Relaxed surfaces of Rh6Mn4O19 (P-1)

Miller indices refer to the conventional cell with roughly a = 5.4 Å, b = 7.0 Å, c = 16.1 Å, alpha = 88.7°, beta = 96.8°, gamma = 73.0°. A slab's termination, or an adsorbate's site, needn't be the most stable one. Unless it was free, the lattice is the bulk crystal's, which may come from another functional.

A (012) slab with OH added as an adsorbate (1 H, 16 Mn, 77 O and 24 Rh atoms, net moment 35.9 μB), relaxed in RPBE with the first 77 atoms held:
118
Lattice="5.4626 0 0 0.746 21.1499 0 0 0 24.5281" pbc="T T F"
O 0.747 17.747 5.809
O 3.688 16.953 6.025
O 2.925 0.746 6.151
O 0.078 1.272 6.219
O 2.886 5.297 6.28
O 5.628 5.721 6.299
Rh 1.767 16.278 6.412
O 2.82 9.829 6.634
O 5.659 10.258 6.628
Mn 4.769 18.492 6.605
O 2.713 14.446 6.766
Rh 2.069 21.03 6.789
O 5.728 14.962 6.858
Mn 4.069 1.829 7.001
Rh 1.355 4.448 7.032
Rh 4.101 6.512 7.093
O 3.094 19.347 7.217
Mn 1.38 9.107 7.361
Rh 4.095 11.065 7.403
O 5.817 20.022 7.393
O 2.47 2.868 7.596
Rh 4.051 15.726 7.647
O 5.129 3.442 7.738
Mn 1.337 13.555 7.678
O 2.449 7.491 7.855
O 5.259 7.993 7.868
O 5.211 12.591 8.106
O 2.456 12.054 8.227
O 2.282 16.634 8.357
O 4.834 17.456 8.419
O 4.054 1.07 8.649
O 1.291 0.382 8.68
O 4.002 5.677 8.846
O 1.216 5.082 8.873
Rh 3.011 18.393 8.98
O 1.323 9.706 9.055
O 3.989 10.274 9.165
Mn 5.88 20.675 9.155
Rh 2.362 1.937 9.373
O 1.313 14.255 9.357
O 3.977 14.809 9.427
Mn 5.072 4.178 9.451
Rh 2.365 6.524 9.622
Rh 5.138 8.759 9.725
O 1.349 19.133 9.757
O 4.242 19.75 9.841
Mn 2.414 11.15 9.903
Rh 5.117 13.324 10.022
O 3.499 3.384 10.129
O 0.667 2.7 10.171
Mn 2.435 15.582 10.208
Rh 5.293 17.97 10.331
O 0.77 7.31 10.49
O 3.515 7.881 10.451
O 0.843 11.854 10.621
O 3.508 12.42 10.79
O 3.405 17.228 10.833
O 0.836 16.375 10.851
O 5.164 0.192 11.195
O 2.271 1.045 11.177
O 5.062 5 11.239
O 2.263 5.567 11.407
O 2.337 10.111 11.538
O 5.054 9.54 11.577
Rh 4.022 20.601 11.697
Mn 0.672 1.839 11.82
O 5.071 14.037 11.9
O 2.44 14.72 11.857
Rh 3.453 4.097 12.007
Mn 0.693 6.271 12.125
O 5.074 18.821 12.187
Rh 3.432 8.662 12.303
O 2.504 19.438 12.271
Rh 0.742 10.897 12.406
O 4.592 2.612 12.601
Mn 3.497 13.243 12.577
Rh 0.745 15.483 12.655
O 1.789 3.173 12.665
O 4.581 7.149 12.864
Mn 3.439 17.903 12.882
O 1.783 7.717 12.972
Rh 0.841 20.178 13.036
O 4.567 11.743 13.183
O 1.891 12.338 13.155
O 1.819 17.041 13.347
O 4.516 16.348 13.375
O 0.819 0.795 13.651
O 4.491 21.076 13.662
O 0.65 5.372 13.799
O 3.356 4.834 13.921
O 3.308 9.428 14.16
O 0.656 9.93 14.173
Mn 1.761 3.874 14.339
O 3.441 13.979 14.29
Rh 4.515 1.688 14.377
O 0.638 14.551 14.432
Rh 4.471 6.358 14.625
O 3.499 18.555 14.613
Mn 1.725 8.315 14.668
O 0.77 19.24 14.772
Rh 4.466 10.909 14.935
Rh 1.75 12.972 14.996
Mn 4.498 15.587 15.018
O 2.842 2.462 15.152
O 0.385 2.997 15.241
Rh 1.8 17.56 15.228
O 2.907 7.163 15.4
O 0.284 7.594 15.393
Rh 1.35 1.159 15.576
Mn 4.605 20.061 15.56
O 2.939 11.698 15.728
O 5.681 12.124 15.748
O 3.033 16.162 15.801
O 5.646 16.68 15.874
O 4.887 0.485 15.996
O 3.104 20.865 16.169
H 4.979 18.182 16.837
O 4.849 19.132 17.074

A (012) slab with O2H added as an adsorbate (1 H, 16 Mn, 78 O and 24 Rh atoms, net moment 36 μB), relaxed in RPBE with the first 77 atoms held:
119
Lattice="5.4626 0 0 0.746 21.1499 0 0 0 24.5281" pbc="T T F"
O 0.747 17.747 5.809
O 3.688 16.953 6.025
O 2.925 0.746 6.151
O 0.078 1.272 6.219
O 2.886 5.297 6.28
O 5.628 5.721 6.299
Rh 1.767 16.278 6.412
O 2.82 9.829 6.634
O 5.659 10.258 6.628
Mn 4.769 18.492 6.605
O 2.713 14.446 6.766
Rh 2.069 21.03 6.789
O 5.728 14.962 6.858
Mn 4.069 1.829 7.001
Rh 1.355 4.448 7.032
Rh 4.101 6.512 7.093
O 3.094 19.347 7.217
Mn 1.38 9.107 7.361
Rh 4.095 11.065 7.403
O 5.817 20.022 7.393
O 2.47 2.868 7.596
Rh 4.051 15.726 7.647
O 5.129 3.442 7.738
Mn 1.337 13.555 7.678
O 2.449 7.491 7.855
O 5.259 7.993 7.868
O 5.211 12.591 8.106
O 2.456 12.054 8.227
O 2.282 16.634 8.357
O 4.834 17.456 8.419
O 4.054 1.07 8.649
O 1.291 0.382 8.68
O 4.002 5.677 8.846
O 1.216 5.082 8.873
Rh 3.011 18.393 8.98
O 1.323 9.706 9.055
O 3.989 10.274 9.165
Mn 5.88 20.675 9.155
Rh 2.362 1.937 9.373
O 1.313 14.255 9.357
O 3.977 14.809 9.427
Mn 5.072 4.178 9.451
Rh 2.365 6.524 9.622
Rh 5.138 8.759 9.725
O 1.349 19.133 9.757
O 4.242 19.75 9.841
Mn 2.414 11.15 9.903
Rh 5.117 13.324 10.022
O 3.499 3.384 10.129
O 0.667 2.7 10.171
Mn 2.435 15.582 10.208
Rh 5.293 17.97 10.331
O 0.77 7.31 10.49
O 3.515 7.881 10.451
O 0.843 11.854 10.621
O 3.508 12.42 10.79
O 3.405 17.228 10.833
O 0.836 16.375 10.851
O 5.164 0.192 11.195
O 2.271 1.045 11.177
O 5.062 5 11.239
O 2.263 5.567 11.407
O 2.337 10.111 11.538
O 5.054 9.54 11.577
Rh 4.022 20.601 11.697
Mn 0.672 1.839 11.82
O 5.071 14.037 11.9
O 2.44 14.72 11.857
Rh 3.453 4.097 12.007
Mn 0.693 6.271 12.125
O 5.074 18.821 12.187
Rh 3.432 8.662 12.303
O 2.504 19.438 12.271
Rh 0.742 10.897 12.406
O 4.592 2.612 12.601
Mn 3.497 13.243 12.577
Rh 0.745 15.483 12.655
O 1.794 3.17 12.668
O 4.584 7.149 12.864
Mn 3.423 17.901 12.914
O 1.784 7.717 12.973
Rh 0.841 20.194 12.996
O 4.567 11.745 13.182
O 1.892 12.335 13.153
O 4.511 16.355 13.378
O 1.854 17.006 13.389
O 0.847 0.79 13.641
O 4.5 21.086 13.667
O 0.659 5.368 13.804
O 3.369 4.836 13.921
O 3.307 9.43 14.159
O 0.655 9.933 14.175
Mn 1.789 3.874 14.343
O 3.431 13.979 14.289
Rh 4.552 1.688 14.374
O 0.622 14.539 14.418
Rh 4.48 6.362 14.628
O 3.463 18.559 14.646
Mn 1.729 8.319 14.668
O 0.723 19.24 14.696
Rh 4.46 10.916 14.936
Rh 1.738 12.98 14.987
Mn 4.448 15.618 15.032
O 2.892 2.459 15.158
O 0.435 2.961 15.249
Rh 1.729 17.611 15.265
O 2.912 7.165 15.4
O 0.289 7.597 15.397
Rh 1.425 1.152 15.584
Mn 4.703 20.074 15.578
O 2.925 11.699 15.721
O 5.672 12.127 15.748
O 2.981 16.152 15.792
O 5.6 16.64 15.848
O 4.944 0.485 15.989
O 3.152 20.782 16.249
H 1.777 19.591 17.043
O 5.32 19.196 17.138
O 1.247 18.752 17.153

A (012) slab (16 Mn, 76 O and 24 Rh atoms, net moment 36.8 μB), relaxed in RPBE with the first 77 atoms held:
116
Lattice="5.4626 0 0 0.746 21.1499 0 0 0 24.5281" pbc="T T F"
O 0.747 17.747 5.809
O 3.688 16.953 6.025
O 2.925 0.746 6.151
O 0.078 1.272 6.219
O 2.886 5.297 6.28
O 5.628 5.721 6.299
Rh 1.767 16.278 6.412
O 2.82 9.829 6.634
O 5.659 10.258 6.628
Mn 4.769 18.492 6.605
O 2.713 14.446 6.766
Rh 2.069 21.03 6.789
O 5.728 14.962 6.858
Mn 4.069 1.829 7.001
Rh 1.355 4.448 7.032
Rh 4.101 6.512 7.093
O 3.094 19.347 7.217
Mn 1.38 9.107 7.361
Rh 4.095 11.065 7.403
O 5.817 20.022 7.393
O 2.47 2.868 7.596
Rh 4.051 15.726 7.647
O 5.129 3.442 7.738
Mn 1.337 13.555 7.678
O 2.449 7.491 7.855
O 5.259 7.993 7.868
O 5.211 12.591 8.106
O 2.456 12.054 8.227
O 2.282 16.634 8.357
O 4.834 17.456 8.419
O 4.054 1.07 8.649
O 1.291 0.382 8.68
O 4.002 5.677 8.846
O 1.216 5.082 8.873
Rh 3.011 18.393 8.98
O 1.323 9.706 9.055
O 3.989 10.274 9.165
Mn 5.88 20.675 9.155
Rh 2.362 1.937 9.373
O 1.313 14.255 9.357
O 3.977 14.809 9.427
Mn 5.072 4.178 9.451
Rh 2.365 6.524 9.622
Rh 5.138 8.759 9.725
O 1.349 19.133 9.757
O 4.242 19.75 9.841
Mn 2.414 11.15 9.903
Rh 5.117 13.324 10.022
O 3.499 3.384 10.129
O 0.667 2.7 10.171
Mn 2.435 15.582 10.208
Rh 5.293 17.97 10.331
O 0.77 7.31 10.49
O 3.515 7.881 10.451
O 0.843 11.854 10.621
O 3.508 12.42 10.79
O 3.405 17.228 10.833
O 0.836 16.375 10.851
O 5.164 0.192 11.195
O 2.271 1.045 11.177
O 5.062 5 11.239
O 2.263 5.567 11.407
O 2.337 10.111 11.538
O 5.054 9.54 11.577
Rh 4.022 20.601 11.697
Mn 0.672 1.839 11.82
O 5.071 14.037 11.9
O 2.44 14.72 11.857
Rh 3.453 4.097 12.007
Mn 0.693 6.271 12.125
O 5.074 18.821 12.187
Rh 3.432 8.662 12.303
O 2.504 19.438 12.271
Rh 0.742 10.897 12.406
O 4.592 2.612 12.601
Mn 3.497 13.243 12.577
Rh 0.745 15.483 12.655
O 1.793 3.167 12.671
O 4.582 7.148 12.864
Mn 3.436 17.897 12.875
O 1.784 7.716 12.973
Rh 0.843 20.179 13.047
O 4.567 11.743 13.183
O 1.891 12.338 13.155
O 1.817 17.039 13.348
O 4.516 16.351 13.38
O 4.482 21.115 13.61
O 0.828 0.788 13.67
O 0.651 5.367 13.801
O 3.359 4.831 13.922
O 3.309 9.429 14.16
O 0.656 9.93 14.173
Mn 1.771 3.867 14.349
O 3.439 13.979 14.29
Rh 4.521 1.695 14.381
O 0.636 14.553 14.432
Rh 4.474 6.357 14.626
O 3.5 18.55 14.635
Mn 1.727 8.315 14.668
O 0.76 19.225 14.811
Rh 4.466 10.91 14.936
Rh 1.75 12.973 14.995
Mn 4.499 15.593 15.027
O 2.844 2.462 15.17
Rh 1.784 17.545 15.239
O 0.395 2.976 15.262
O 2.91 7.164 15.401
O 0.286 7.593 15.395
Mn 4.55 20.083 15.425
Rh 1.344 1.146 15.616
O 2.938 11.698 15.728
O 5.681 12.125 15.75
O 3.029 16.151 15.809
O 5.645 16.676 15.876
O 4.885 0.47 16.003
O 3.109 20.826 16.219
